Relaxed point defects in BP (P63mc)

Each is one defect in a periodic cell, named by the atoms that it adds and removes. Nearby atoms may have rearranged, and its site needn't be the most stable one. Unless it was free, the lattice is the bulk crystal's, which may come from another functional.

One P vacancy (B36P35, charge -4, atomic moments summing to 0.5 μB), relaxed in r2SCAN+rVV10:
71
Lattice="9.5617 0 0 4.7808 8.2806 0 0 0 10.5779" pbc="T T T"
B 3.172 1.836 0.015
B 6.387 1.831 0.002
B 4.783 4.6 0.007
B 7.978 4.582 0.012
B 11.146 4.585 0.012
B 6.369 7.375 0.014
B 12.749 7.373 0.002
P 3.146 1.82 1.998
P 6.425 1.839 1.973
P 4.781 4.595 1.981
P 8.007 4.571 1.994
P 11.126 4.57 1.994
P 6.372 7.406 1.997
P 9.557 7.354 1.967
P 12.775 7.398 1.977
B 4.787 0.94 2.611
B 3.184 3.674 2.633
B 6.39 3.679 2.629
B 4.791 6.446 2.63
B 7.944 6.42 2.6
B 11.18 6.425 2.606
B 1.755 0.826 2.744
B 7.86 0.853 2.721
B 9.565 3.874 2.741
P 1.586 0.92 4.585
P 4.765 0.925 4.585
P 7.978 0.925 4.606
P 3.177 3.673 4.614
P 6.386 3.675 4.613
P 9.558 3.681 4.584
P 4.782 6.444 4.611
P 7.959 6.439 4.584
P 11.151 6.429 4.588
B 3.17 1.837 5.283
B 6.372 1.833 5.282
B 9.556 1.838 5.329
B 4.779 4.594 5.281
B 7.966 4.595 5.287
B 11.149 4.59 5.288
B 6.367 7.362 5.282
B 9.551 7.358 5.266
B 12.743 7.36 5.279
P 3.188 1.84 7.26
P 6.372 1.837 7.255
P 9.56 1.836 7.269
P 4.78 4.598 7.26
P 7.969 4.596 7.258
P 11.156 4.598 7.263
P 6.373 7.364 7.255
P 9.558 7.357 7.252
P 12.747 7.361 7.257
B 1.613 0.914 7.944
B 4.782 0.922 7.935
B 7.954 0.916 7.941
B 3.188 3.681 7.949
B 6.377 3.68 7.941
B 4.784 6.446 7.94
B 7.965 6.436 7.929
B 11.159 6.439 7.935
B 9.565 3.695 7.952
P 1.553 0.943 9.934
P 4.779 0.926 9.917
P 8.014 0.946 9.925
P 9.563 3.626 9.94
P 3.185 3.676 9.925
P 6.385 3.677 9.922
P 7.964 6.433 9.914
P 11.16 6.432 9.915
P 4.785 6.451 9.919
B 9.559 1.833 10.497
B 9.559 7.356 10.573

One B vacancy (B35P36, charge -3), loosely relaxed in r2SCAN+rVV10:
71
Lattice="9.5617 0 0 4.7808 8.2806 0 0 0 10.5779" pbc="T T T"
P 9.559 1.845 1.911
P 3.176 1.834 1.967
P 6.385 1.831 1.965
P 4.786 4.604 1.969
P 7.985 4.589 1.963
P 11.145 4.592 1.967
P 6.374 7.383 1.962
P 9.56 7.358 1.974
P 12.748 7.378 1.965
B 4.783 0.925 2.638
B 3.191 3.683 2.635
B 6.383 3.68 2.634
B 7.963 6.44 2.634
B 11.163 6.441 2.637
B 4.785 6.451 2.634
B 1.574 0.94 2.653
B 7.993 0.937 2.653
B 9.567 3.658 2.658
P 1.595 0.924 4.62
P 4.783 0.923 4.621
P 7.972 0.92 4.621
P 3.19 3.681 4.619
P 6.381 3.679 4.618
P 9.566 3.681 4.624
P 4.784 6.445 4.618
P 7.967 6.439 4.619
P 11.161 6.439 4.622
B 3.188 1.84 5.295
B 6.372 1.838 5.294
B 9.562 1.838 5.299
B 4.783 4.6 5.287
B 7.968 4.599 5.297
B 11.158 4.599 5.299
B 6.375 7.359 5.295
B 9.561 7.358 5.294
B 12.748 7.357 5.295
P 3.186 1.832 7.276
P 6.378 1.829 7.275
P 9.563 1.836 7.265
P 4.784 4.601 7.273
P 7.978 4.594 7.278
P 11.149 4.596 7.279
P 6.379 7.367 7.275
P 9.56 7.355 7.281
P 12.743 7.365 7.275
B 1.61 0.916 7.948
B 4.784 0.922 7.944
B 7.957 0.912 7.946
B 3.19 3.68 7.939
B 6.381 3.677 7.938
B 4.784 6.449 7.937
B 7.966 6.435 7.945
B 11.161 6.436 7.946
B 9.568 3.688 7.952
P 4.777 0.93 9.926
P 8.009 0.948 9.914
P 1.536 0.972 9.921
P 9.575 3.589 9.926
P 3.185 3.678 9.924
P 6.392 3.672 9.922
P 7.958 6.43 9.925
P 11.164 6.427 9.927
P 4.784 6.464 9.922
B 3.177 1.817 10.558
B 6.377 1.815 10.556
B 4.788 4.606 10.562
B 8.008 4.584 10.552
B 11.128 4.595 10.557
B 6.385 7.398 10.552
B 9.558 7.355 10.57
B 12.731 7.378 10.555

One B vacancy (B35P36, charge -2, atomic moments summing to 0.6 μB), relaxed in r2SCAN+rVV10:
71
Lattice="9.5617 0 0 4.7808 8.2806 0 0 0 10.5779" pbc="T T T"
P 9.569 1.85 1.933
P 3.177 1.835 1.977
P 6.393 1.837 1.976
P 4.782 4.601 1.974
P 7.984 4.597 1.97
P 11.146 4.595 1.975
P 6.378 7.378 1.969
P 9.564 7.362 1.975
P 12.755 7.377 1.974
B 4.787 0.928 2.638
B 3.189 3.683 2.639
B 6.384 3.685 2.635
B 4.788 6.448 2.634
B 7.969 6.444 2.637
B 11.165 6.444 2.637
B 1.579 0.934 2.659
B 7.996 0.936 2.657
B 9.565 3.665 2.662
P 1.598 0.921 4.626
P 4.785 0.925 4.622
P 7.974 0.922 4.628
P 3.188 3.681 4.621
P 6.38 3.682 4.618
P 9.565 3.686 4.628
P 4.786 6.442 4.617
P 7.969 6.441 4.619
P 11.162 6.441 4.621
B 3.189 1.839 5.296
B 6.375 1.84 5.293
B 9.565 1.841 5.297
B 4.781 4.598 5.286
B 7.966 4.602 5.294
B 11.158 4.602 5.297
B 6.375 7.356 5.291
B 9.562 7.359 5.287
B 12.751 7.358 5.293
P 3.185 1.831 7.275
P 6.376 1.837 7.273
P 9.569 1.844 7.262
P 4.778 4.596 7.271
P 7.971 4.601 7.27
P 11.149 4.6 7.275
P 6.377 7.358 7.267
P 9.561 7.357 7.271
P 12.749 7.359 7.27
B 1.605 0.904 7.939
B 4.785 0.92 7.941
B 7.967 0.915 7.931
B 3.184 3.677 7.938
B 6.378 3.681 7.937
B 9.558 3.697 7.943
B 4.785 6.44 7.936
B 7.969 6.439 7.94
B 11.159 6.44 7.941
P 1.531 0.91 9.903
P 4.78 0.923 9.918
P 8.007 0.93 9.886
P 9.533 3.628 9.908
P 3.172 3.672 9.92
P 6.384 3.685 9.918
P 4.789 6.439 9.918
P 7.963 6.436 9.919
P 11.159 6.434 9.918
B 3.156 1.826 10.573
B 6.407 1.841 10.574
B 4.774 4.592 10.571
B 7.988 4.607 10.561
B 11.125 4.585 10.568
B 6.388 7.368 10.561
B 9.561 7.358 10.573
B 12.761 7.376 10.571

One interstitial P atom (B36P37, charge +1), loosely relaxed in r2SCAN+rVV10:
73
Lattice="9.5617 0 0 4.7808 8.2806 0 0 0 10.5779" pbc="T T T"
B 3.185 1.827 0.01
B 6.331 1.83 0.017
B 4.759 4.602 0.011
B 11.143 4.617 -0.001
B 6.352 7.355 0.005
B 9.541 7.356 0.006
B 12.732 7.354 0.009
P 8.481 2.197 1.658
P 10.517 2.177 1.703
P 3.272 1.822 2.003
P 6.204 1.821 2.013
P 4.753 4.631 1.987
P 7.914 4.625 1.974
P 11.166 4.649 1.977
P 9.54 7.346 1.987
P 6.361 7.352 1.981
P 12.719 7.362 1.982
B 1.734 0.847 2.724
B 4.74 0.874 2.699
B 7.757 0.854 2.719
B 3.194 3.694 2.664
B 6.315 3.691 2.667
B 9.559 3.763 2.663
B 7.953 6.446 2.665
B 4.761 6.473 2.661
B 11.148 6.458 2.666
P 7.93 0.919 4.65
P 3.178 3.686 4.636
P 6.344 3.685 4.639
P 9.545 3.669 4.631
P 7.952 6.44 4.633
P 11.139 6.443 4.634
P 4.763 6.451 4.636
P 1.591 0.914 4.655
P 4.758 0.913 4.655
B 3.17 1.845 5.309
B 6.345 1.844 5.308
B 9.539 1.828 5.272
B 4.758 4.608 5.305
B 7.942 4.596 5.282
B 11.14 4.597 5.284
B 6.358 7.352 5.302
B 9.542 7.352 5.302
B 12.726 7.357 5.302
P 3.173 1.845 7.279
P 6.35 1.844 7.281
P 9.543 1.844 7.264
P 4.76 4.602 7.282
P 7.943 4.603 7.261
P 11.142 4.607 7.263
P 6.356 7.355 7.273
P 9.544 7.357 7.272
P 12.731 7.359 7.276
B 1.583 0.919 7.916
B 4.764 0.916 7.931
B 7.95 0.923 7.924
B 3.17 3.684 7.944
B 6.357 3.683 7.944
B 9.545 3.7 7.904
B 4.765 6.444 7.942
B 7.953 6.444 7.932
B 11.14 6.447 7.935
P 1.609 0.895 9.886
P 4.76 0.908 9.903
P 7.923 0.893 9.903
P 3.171 3.679 9.925
P 6.352 3.679 9.925
P 9.549 3.739 9.866
P 4.764 6.439 9.919
P 7.951 6.449 9.909
P 11.142 6.451 9.911
B 9.561 1.89 10.5
B 7.94 4.612 10.575

One interstitial P atom (B36P37, charge +3), loosely relaxed in r2SCAN+rVV10:
73
Lattice="9.5617 0 0 4.7808 8.2806 0 0 0 10.5779" pbc="T T T"
B 3.221 1.855 0.029
B 6.338 1.858 0.032
B 4.781 4.552 0.03
B 7.965 4.597 0.016
B 11.17 4.597 0.018
B 12.719 7.338 0
B 9.568 7.371 0.015
P 0.012 0.012 0.654
P 3.204 1.845 1.995
P 6.361 1.847 1.998
P 4.782 4.578 1.997
P 7.967 4.599 1.99
P 11.165 4.601 1.992
P 9.567 7.363 1.99
P 9.561 1.905 2.065
P 6.431 7.325 2.058
P 12.703 7.331 2.057
B 1.623 0.934 2.664
B 4.785 0.918 2.657
B 7.947 0.937 2.667
B 3.19 3.681 2.66
B 6.384 3.684 2.659
B 9.572 3.74 2.677
B 4.787 6.41 2.668
B 8.026 6.421 2.676
B 11.115 6.418 2.676
P 1.601 0.919 4.644
P 4.785 0.92 4.631
P 7.967 0.922 4.644
P 3.192 3.679 4.633
P 6.381 3.681 4.632
P 9.568 3.69 4.646
P 4.785 6.433 4.647
P 7.985 6.436 4.644
P 11.15 6.437 4.644
B 3.192 1.839 5.286
B 6.37 1.841 5.284
B 9.563 1.84 5.281
B 4.783 4.59 5.289
B 7.968 4.596 5.294
B 11.163 4.595 5.294
B 6.38 7.354 5.284
B 9.564 7.366 5.296
B 12.748 7.356 5.283
P 3.198 1.844 7.262
P 6.365 1.846 7.259
P 9.563 1.85 7.255
P 4.783 4.582 7.263
P 7.969 4.598 7.264
P 11.164 4.597 7.264
P 6.386 7.351 7.258
P 9.565 7.367 7.266
P 12.743 7.353 7.258
B 1.594 0.919 7.886
B 4.785 0.923 7.934
B 7.973 0.922 7.884
B 3.191 3.68 7.934
B 6.383 3.682 7.93
B 9.568 3.69 7.923
B 4.787 6.438 7.889
B 7.981 6.439 7.92
B 11.155 6.438 7.922
P 1.685 0.97 9.842
P 7.879 0.975 9.84
P 4.787 6.326 9.844
P 4.784 0.923 9.908
P 3.19 3.677 9.907
P 6.385 3.682 9.903
P 9.575 3.736 9.89
P 8.023 6.422 9.886
P 11.117 6.418 9.888
B 9.562 1.9 10.575
B 6.418 7.329 10.573

One interstitial P atom (B36P37, charge -1), loosely relaxed in r2SCAN+rVV10:
73
Lattice="9.5617 0 0 4.7808 8.2806 0 0 0 10.5779" pbc="T T T"
B 3.144 1.81 0.038
B 4.779 4.578 0.02
B 7.977 4.563 0.019
B 11.132 4.566 0.037
B 6.359 7.34 0.015
B 9.547 7.339 0.009
P 8.647 1.969 1.436
P 3.26 1.834 2.012
P 6.288 1.79 1.991
P 8.033 4.536 2.001
P 4.833 4.612 1.995
P 11.232 4.719 2.02
P 6.385 7.382 1.995
P 9.56 7.35 1.992
P 12.749 7.356 1.964
P 10.473 2.366 2.073
B 7.823 0.825 2.642
B 7.973 6.419 2.65
B 4.8 6.465 2.644
B 11.202 6.503 2.649
B 4.771 0.899 2.667
B 3.253 3.713 2.672
B 6.405 3.652 2.652
B 1.768 0.876 2.782
B 9.709 3.947 2.841
P 4.791 0.917 4.627
P 7.988 0.933 4.59
P 3.211 3.684 4.645
P 6.39 3.68 4.627
P 4.799 6.442 4.625
P 7.979 6.438 4.63
P 11.181 6.454 4.619
P 1.636 0.902 4.687
P 9.595 3.739 4.714
B 3.207 1.843 5.326
B 6.379 1.84 5.271
B 9.582 1.85 5.269
B 4.796 4.598 5.306
B 7.967 4.608 5.326
B 11.196 4.621 5.331
B 6.388 7.344 5.325
B 9.573 7.355 5.295
B 12.765 7.361 5.268
P 6.341 1.827 7.234
P 9.536 1.819 7.249
P 12.735 7.325 7.23
P 3.176 1.834 7.291
P 4.782 4.585 7.29
P 7.956 4.593 7.289
P 11.166 4.592 7.289
P 6.371 7.338 7.288
P 9.552 7.344 7.272
B 7.906 0.871 7.827
B 1.584 0.903 7.933
B 4.763 0.904 7.934
B 9.561 3.677 7.911
B 4.775 6.43 7.944
B 11.148 6.429 7.939
B 3.189 3.67 7.976
B 6.377 3.659 7.952
B 7.963 6.429 7.958
P 7.857 0.826 9.75
P 1.552 0.889 9.913
P 4.732 0.896 9.911
P 6.371 3.649 9.937
P 9.548 3.64 9.874
P 4.768 6.417 9.923
P 7.96 6.416 9.935
P 11.135 6.404 9.914
P 3.177 3.659 9.96
B 9.414 1.723 10.314
B 6.328 1.798 10.569
B 12.719 7.322 10.559

One interstitial P atom (B36P37, charge -3), loosely relaxed in r2SCAN+rVV10:
73
Lattice="9.5617 0 0 4.7808 8.2806 0 0 0 10.5779" pbc="T T T"
B 3.22 1.854 0.04
B 6.339 1.927 0.016
B 9.564 1.903 0.044
B 4.779 4.485 0.007
B 7.962 4.649 0.02
B 11.192 4.622 0.028
B 9.587 7.365 0.026
B 6.53 7.515 0.157
B 12.553 7.621 0.224
P 3.202 1.862 2.001
P 6.379 1.883 1.984
P 9.573 1.869 2.017
P 4.771 4.648 1.954
P 7.977 4.632 2.003
P 11.168 4.624 2.002
P 9.578 7.384 2.003
P 6.418 7.408 2.066
P 12.706 7.435 2.083
B 3.194 3.711 2.644
B 6.384 3.719 2.641
B 4.791 6.494 2.645
B 1.614 0.967 2.701
B 4.795 0.954 2.666
B 7.973 0.988 2.704
B 9.57 3.709 2.682
B 7.999 6.473 2.701
B 11.143 6.466 2.701
P 4.795 0.933 4.647
P 3.187 3.672 4.612
P 6.406 3.681 4.608
P 4.797 6.438 4.635
P 1.602 0.936 4.663
P 7.981 0.95 4.667
P 9.568 3.695 4.662
P 11.149 6.449 4.663
P 7.994 6.463 4.657
B 4.792 4.536 5.207
B 3.195 1.839 5.311
B 6.391 1.848 5.318
B 9.569 1.846 5.35
B 7.978 4.613 5.319
B 11.17 4.604 5.328
B 6.391 7.365 5.312
B 9.574 7.374 5.338
B 12.746 7.371 5.283
P 4.8 4.484 7.128
P 12.782 7.339 7.237
P 3.187 1.809 7.29
P 6.403 1.824 7.287
P 9.576 1.832 7.34
P 7.986 4.604 7.302
P 11.179 4.597 7.317
P 6.392 7.333 7.3
P 9.586 7.364 7.315
B 4.824 6.288 7.664
B 3.205 3.65 7.945
B 6.398 3.671 7.931
B 1.618 0.903 8
B 4.792 0.93 7.965
B 7.986 0.902 7.986
B 9.578 3.694 7.98
B 7.993 6.458 7.977
B 11.189 6.458 7.976
P 4.219 5.803 9.379
P 3.195 3.618 9.945
P 6.384 3.722 9.921
P 7.975 6.5 9.949
P 4.791 0.946 9.95
P 1.663 1.011 9.967
P 7.895 1.05 9.977
P 9.575 3.744 9.951
P 11.221 6.48 9.958
P 4.795 7.567 10.072

One interstitial P atom (B36P37, charge +2, atomic moments summing to 0.5 μB), loosely relaxed in r2SCAN+rVV10:
73
Lattice="9.5617 0 0 4.7808 8.2806 0 0 0 10.5779" pbc="T T T"
B 3.246 1.867 0.037
B 6.323 1.858 0.037
B 9.558 1.957 0.043
B 4.777 4.544 0.037
B 7.965 4.597 0.027
B 11.169 4.596 0.027
B 6.478 7.299 0.05
B 9.566 7.369 0.026
B 12.654 7.306 0.051
P 0.011 0.004 0.27
P 3.201 1.843 2.004
P 6.368 1.841 2.004
P 9.564 1.884 2.043
P 4.783 4.589 2.004
P 7.972 4.599 2.005
P 11.159 4.599 2.005
P 6.422 7.334 2.044
P 12.709 7.334 2.043
P 9.565 7.357 2.004
B 1.614 0.928 2.655
B 4.787 0.919 2.661
B 7.96 0.927 2.656
B 3.193 3.681 2.662
B 6.381 3.682 2.659
B 9.571 3.711 2.682
B 4.787 6.427 2.658
B 8.005 6.428 2.687
B 11.129 6.424 2.686
P 1.601 0.921 4.635
P 4.785 0.92 4.633
P 7.969 0.922 4.635
P 3.192 3.681 4.634
P 6.38 3.681 4.632
P 4.785 6.437 4.637
P 9.568 3.686 4.651
P 7.983 6.436 4.651
P 11.151 6.436 4.65
B 3.192 1.839 5.287
B 6.373 1.84 5.286
B 9.563 1.837 5.289
B 4.783 4.594 5.288
B 7.968 4.595 5.3
B 11.162 4.594 5.301
B 6.378 7.357 5.29
B 9.564 7.364 5.303
B 12.749 7.357 5.289
P 3.201 1.845 7.26
P 6.365 1.847 7.258
P 9.565 1.847 7.269
P 4.784 4.585 7.26
P 7.97 4.599 7.269
P 11.163 4.597 7.269
P 6.385 7.355 7.268
P 9.565 7.367 7.271
P 12.743 7.355 7.267
B 1.605 0.925 7.899
B 4.786 0.926 7.938
B 7.966 0.926 7.898
B 3.194 3.681 7.936
B 6.382 3.683 7.933
B 9.569 3.692 7.929
B 4.787 6.434 7.898
B 7.981 6.44 7.927
B 11.153 6.437 7.927
P 1.721 0.989 9.843
P 7.851 0.983 9.839
P 4.78 6.308 9.837
P 4.784 0.922 9.915
P 3.191 3.679 9.913
P 6.386 3.685 9.909
P 9.577 3.741 9.896
P 8.031 6.422 9.893
P 11.104 6.411 9.893

One interstitial P atom (B36P37, charge -2, atomic moments summing to 0.3 μB), loosely relaxed in r2SCAN+rVV10:
73
Lattice="9.5617 0 0 4.7808 8.2806 0 0 0 10.5779" pbc="T T T"
B 3.218 1.855 0.039
B 6.334 1.924 0.016
B 9.566 1.913 0.047
B 4.782 4.487 0.002
B 7.962 4.646 0.022
B 11.191 4.626 0.028
B 9.583 7.364 0.025
B 6.53 7.513 0.161
B 12.586 7.619 0.224
P 3.201 1.865 1.999
P 6.374 1.884 1.987
P 9.572 1.876 2.02
P 7.976 4.633 2.002
P 11.164 4.629 2.003
P 4.774 4.652 1.957
P 9.572 7.384 2.003
P 6.418 7.41 2.067
P 12.713 7.439 2.091
B 3.193 3.711 2.641
B 6.382 3.719 2.64
B 4.789 6.494 2.648
B 1.611 0.968 2.701
B 4.793 0.951 2.667
B 7.973 0.993 2.706
B 9.572 3.713 2.684
B 7.997 6.47 2.704
B 11.146 6.469 2.701
P 4.794 0.93 4.646
P 3.185 3.672 4.608
P 6.402 3.679 4.606
P 4.792 6.437 4.632
P 1.6 0.935 4.665
P 7.982 0.951 4.666
P 9.574 3.696 4.667
P 7.991 6.457 4.663
P 11.152 6.451 4.663
B 4.791 4.538 5.205
B 3.195 1.839 5.308
B 6.385 1.848 5.316
B 7.976 4.61 5.32
B 11.173 4.608 5.329
B 6.388 7.364 5.313
B 9.572 7.373 5.336
B 12.747 7.376 5.285
B 9.571 1.849 5.353
P 4.804 4.482 7.127
P 12.778 7.344 7.241
P 3.188 1.81 7.286
P 6.399 1.823 7.29
P 9.578 1.835 7.341
P 7.986 4.602 7.301
P 11.177 4.601 7.317
P 6.393 7.332 7.297
P 9.581 7.362 7.313
B 4.819 6.282 7.666
B 3.205 3.649 7.943
B 6.4 3.669 7.932
B 1.612 0.9 7.997
B 4.793 0.927 7.964
B 7.99 0.904 7.989
B 9.58 3.694 7.98
B 7.989 6.451 7.977
B 11.19 6.458 7.977
P 4.21 5.794 9.373
P 4.791 0.944 9.947
P 3.195 3.616 9.941
P 6.384 3.719 9.919
P 1.657 1.012 9.968
P 7.9 1.051 9.977
P 9.579 3.747 9.954
P 7.974 6.492 9.953
P 11.226 6.483 9.959
P 4.806 7.56 10.052

One interstitial B atom (B37P36, charge +2, atomic moments summing to 0.5 μB), loosely relaxed in r2SCAN+rVV10:
73
Lattice="9.5617 0 0 4.7808 8.2806 0 0 0 10.5779" pbc="T T T"
B 6.398 1.844 0.001
B 9.532 1.809 0.018
B 4.8 4.613 0.001
B 7.972 4.6 0.004
B 11.173 4.594 0.002
B 6.337 7.348 0.015
B 9.566 7.376 0
B 0.938 0.546 0.985
P 6.369 1.842 1.98
P 3.243 1.868 1.967
P 9.459 1.885 2.029
P 4.783 4.588 1.98
P 7.965 4.594 1.975
P 11.176 4.608 1.976
P 6.366 7.245 2.028
P 9.583 7.371 1.974
P 12.747 7.356 1.976
B 1.632 0.937 2.582
B 4.794 0.921 2.654
B 7.933 0.906 2.668
B 3.196 3.688 2.654
B 6.378 3.679 2.653
B 9.59 3.729 2.664
B 4.754 6.413 2.668
B 8.028 6.437 2.662
B 11.16 6.442 2.651
P 1.573 0.906 4.61
P 4.78 0.918 4.627
P 7.948 0.912 4.639
P 3.188 3.679 4.627
P 6.374 3.677 4.63
P 9.565 3.685 4.638
P 4.766 6.424 4.64
P 7.976 6.438 4.637
P 11.153 6.437 4.629
B 3.175 1.831 5.264
B 6.363 1.84 5.293
B 9.545 1.833 5.27
B 4.779 4.586 5.293
B 7.964 4.594 5.291
B 11.156 4.595 5.291
B 6.363 7.345 5.271
B 9.559 7.36 5.29
B 12.739 7.351 5.293
P 3.186 1.838 7.261
P 6.369 1.842 7.264
P 9.543 1.838 7.259
P 4.783 4.59 7.265
P 7.966 4.596 7.277
P 11.155 4.598 7.268
P 6.365 7.342 7.26
P 9.561 7.359 7.267
P 12.74 7.353 7.266
B 1.574 0.908 7.881
B 4.785 0.919 7.922
B 7.96 0.915 7.921
B 3.19 3.683 7.921
B 6.377 3.679 7.932
B 9.567 3.674 7.932
B 4.774 6.433 7.92
B 7.966 6.446 7.932
B 11.151 6.438 7.93
P 4.825 0.928 9.894
P 7.959 0.897 9.893
P 1.726 0.992 9.874
P 3.217 3.713 9.895
P 6.387 3.684 9.907
P 9.587 3.687 9.915
P 4.759 6.442 9.892
P 11.146 6.435 9.905
P 7.987 6.455 9.914
B 3.282 1.892 10.572
B 12.734 7.349 10.574

P in place of one B atom (B35P37, charge +2), loosely relaxed in r2SCAN+rVV10:
72
Lattice="9.5617 0 0 4.7808 8.2806 0 0 0 10.5779" pbc="T T T"
B 3.217 1.846 0.011
P 9.575 1.849 0.012
B 6.357 1.854 0.012
B 4.777 4.593 0.003
B 7.94 4.615 0.015
B 11.179 4.619 0.012
B 6.374 7.324 0.015
B 12.757 7.332 0.011
B 9.569 7.363 0.004
P 3.199 1.841 1.988
P 6.373 1.844 1.988
P 4.782 4.597 1.979
P 7.963 4.607 1.991
P 11.165 4.607 1.989
P 6.379 7.349 1.991
P 9.568 7.362 1.98
P 12.754 7.352 1.988
P 9.568 1.841 2.172
B 4.79 0.918 2.647
B 3.195 3.682 2.644
B 6.377 3.684 2.644
B 4.788 6.436 2.645
B 7.981 6.447 2.648
B 11.159 6.447 2.647
B 1.629 0.904 2.666
B 7.95 0.907 2.665
B 9.568 3.717 2.666
P 1.61 0.914 4.646
P 4.788 0.92 4.623
P 7.966 0.916 4.645
P 3.194 3.682 4.621
P 6.377 3.684 4.621
P 9.567 3.694 4.645
P 4.787 6.437 4.621
P 7.978 6.444 4.623
P 11.16 6.444 4.623
B 3.197 1.842 5.282
B 6.372 1.844 5.282
B 9.566 1.84 5.289
B 4.782 4.597 5.283
B 7.964 4.604 5.281
B 11.164 4.604 5.282
B 6.378 7.35 5.281
B 9.566 7.36 5.284
B 12.754 7.352 5.281
P 3.203 1.845 7.254
P 6.369 1.847 7.253
P 9.567 1.841 7.273
P 4.783 4.598 7.261
P 7.959 4.608 7.252
P 11.17 4.608 7.253
P 6.378 7.345 7.252
P 12.755 7.347 7.253
P 9.568 7.362 7.261
B 1.613 0.912 7.894
B 4.79 0.923 7.927
B 7.965 0.916 7.894
B 3.192 3.681 7.925
B 6.38 3.684 7.924
B 9.566 3.7 7.892
B 4.788 6.44 7.924
B 7.977 6.445 7.924
B 11.163 6.445 7.925
P 1.743 0.827 9.852
P 7.843 0.843 9.851
P 4.792 0.92 9.907
P 3.191 3.68 9.9
P 6.371 3.685 9.899
P 9.559 3.857 9.851
P 4.786 6.428 9.899
P 7.981 6.447 9.903
P 11.162 6.449 9.905

P in place of one B atom (B35P37, charge +1, atomic moments summing to 0.4 μB), loosely relaxed in r2SCAN+rVV10:
72
Lattice="9.5617 0 0 4.7808 8.2806 0 0 0 10.5779" pbc="T T T"
B 3.236 1.849 0.009
B 6.333 1.858 0.007
B 7.953 4.599 0.01
B 11.167 4.599 0.007
B 6.389 7.338 0.009
B 12.738 7.339 0.004
B 9.569 7.365 0.002
P 3.202 1.839 1.98
P 6.372 1.843 1.98
P 4.783 4.605 1.972
P 7.969 4.603 1.987
P 11.161 4.602 1.983
P 6.381 7.358 1.985
P 9.567 7.363 1.979
P 12.753 7.362 1.98
P 9.574 1.849 2.139
B 4.791 0.922 2.646
B 3.196 3.683 2.638
B 6.376 3.686 2.639
B 4.787 6.444 2.639
B 7.981 6.446 2.647
B 11.161 6.447 2.644
B 1.629 0.913 2.662
B 7.954 0.919 2.656
B 9.568 3.711 2.673
P 1.61 0.918 4.644
P 4.788 0.922 4.621
P 7.967 0.92 4.641
P 3.195 3.683 4.617
P 6.377 3.685 4.619
P 9.567 3.693 4.649
P 4.787 6.442 4.619
P 7.978 6.444 4.624
P 11.161 6.444 4.621
B 3.199 1.844 5.284
B 6.371 1.846 5.283
B 9.567 1.839 5.3
B 4.782 4.602 5.284
B 7.965 4.604 5.287
B 11.164 4.604 5.284
B 6.379 7.353 5.285
B 9.567 7.361 5.288
B 12.752 7.354 5.282
P 3.204 1.845 7.257
P 6.367 1.847 7.255
P 9.568 1.83 7.293
P 4.783 4.604 7.264
P 7.964 4.606 7.259
P 11.166 4.606 7.257
P 6.383 7.35 7.259
P 9.568 7.365 7.266
P 12.749 7.352 7.255
B 1.63 0.913 7.909
B 4.79 0.928 7.933
B 7.944 0.914 7.904
B 3.195 3.685 7.927
B 6.378 3.686 7.927
B 9.568 3.693 7.905
B 4.787 6.45 7.927
B 7.979 6.444 7.931
B 11.161 6.444 7.931
P 7.745 0.835 9.838
P 1.814 0.839 9.854
P 4.793 0.929 9.908
P 3.198 3.683 9.904
P 6.367 3.687 9.903
P 9.562 3.792 9.868
P 7.987 6.44 9.91
P 11.156 6.439 9.911
P 4.784 6.461 9.903
P 9.583 1.763 10.576
B 4.779 4.614 10.571
